Relaxed point defects in Y5Bi3 (P63/mcm)

Each is one defect in a periodic cell, named by the atoms that it adds and removes. Nearby atoms may have rearranged, and its site needn't be the most stable one. Unless it was free, the lattice is the bulk crystal's, which may come from another functional.

One Y vacancy (Bi18Y29, net moment 5.9 μB), relaxed in r2SCAN+rVV10:
47
Lattice="9.1308 0 -6.3734 -4.5654 7.9075 -6.3734 4.5654 7.9075 6.3734" pbc="T T T"
Y 5.686 5.973 -7.966
Bi -1.027 7.904 -7.962
Y 2.324 7.916 -7.958
Y 5.702 9.858 -7.981
Bi 7.339 12.758 -7.995
Bi 7.357 3.078 -7.937
Y 0 5.272 -6.353
Y 0.022 10.531 -6.373
Y 8.016 1.938 -4.781
Bi 1.752 3.081 -4.752
Bi 6.344 4.833 -4.81
Y 3.445 5.948 -4.766
Y -2.308 7.917 -4.766
Bi 1.022 7.884 -4.752
Y 6.801 7.904 -4.781
Bi 10.144 7.904 -4.81
Y 3.437 9.844 -4.789
Bi 6.332 10.973 -4.785
Bi 1.772 12.753 -4.785
Y 8.018 13.87 -4.789
Y 9.131 5.272 -3.367
Y 4.565 2.648 -3.187
Y -0.011 10.537 -3.187
Y 9.141 10.537 -3.187
Y 4.565 13.179 -3.187
Y 0 5.272 -3.006
Y 1.115 1.938 -1.592
Bi 7.379 3.081 -1.621
Bi 2.787 4.833 -1.563
Y 5.686 5.948 -1.607
Bi -1.013 7.904 -1.563
Y 2.33 7.904 -1.592
Bi 8.109 7.884 -1.621
Y 11.439 7.917 -1.607
Y 5.694 9.844 -1.585
Bi 2.799 10.973 -1.589
Bi 7.359 12.753 -1.589
Y 1.113 13.87 -1.585
Y 9.131 5.272 -0.021
Y 9.109 10.531 0
Y 0 10.569 0
Bi 1.773 3.078 1.563
Y 3.445 5.973 1.592
Y 6.807 7.916 1.585
Bi 10.158 7.904 1.589
Y 3.429 9.858 1.607
Bi 1.792 12.758 1.621

One Bi vacancy (Bi17Y30, net moment 10.6 μB), relaxed in r2SCAN+rVV10:
47
Lattice="9.1308 0 -6.3734 -4.5654 7.9075 -6.3734 4.5654 7.9075 6.3734" pbc="T T T"
Bi 7.367 3.079 -7.982
Y 5.689 5.968 -7.968
Y 2.362 7.908 -8.022
Y 5.689 9.847 -7.968
Bi 7.367 12.736 -7.982
Bi -1 7.908 -7.927
Y 9.116 5.274 -6.374
Y 0.04 5.354 -6.358
Y 0.04 10.461 -6.358
Y 9.116 10.541 -6.374
Y 8.004 1.957 -4.796
Bi 1.768 3.078 -4.781
Bi 6.288 4.858 -4.782
Y 3.352 6.077 -4.775
Y -2.351 7.908 -4.78
Y 6.812 7.908 -4.788
Bi 10.156 7.908 -4.773
Y 3.352 9.738 -4.775
Bi 6.288 10.958 -4.782
Bi 1.768 12.737 -4.781
Y 8.004 13.858 -4.796
Y 4.552 2.639 -3.182
Y 0.044 5.342 -3.188
Y 9.119 5.272 -3.191
Y 0.044 10.473 -3.188
Y 9.119 10.543 -3.191
Y 4.552 13.176 -3.182
Y 1.125 1.948 -1.594
Bi 7.363 3.064 -1.615
Bi 2.811 4.826 -1.555
Y 5.695 5.954 -1.59
Bi -0.994 7.908 -1.637
Bi 8.104 7.908 -1.591
Y 11.454 7.908 -1.597
Y 5.695 9.861 -1.59
Bi 2.811 10.989 -1.555
Bi 7.363 12.751 -1.615
Y 1.125 13.867 -1.594
Y 2.369 7.908 -1.538
Y 9.124 5.26 -0.011
Y 9.124 10.555 -0.011
Bi 1.781 3.068 1.597
Y 3.443 5.951 1.604
Y 6.811 7.908 1.602
Bi 10.151 7.908 1.58
Y 3.443 9.864 1.604
Bi 1.781 12.747 1.597
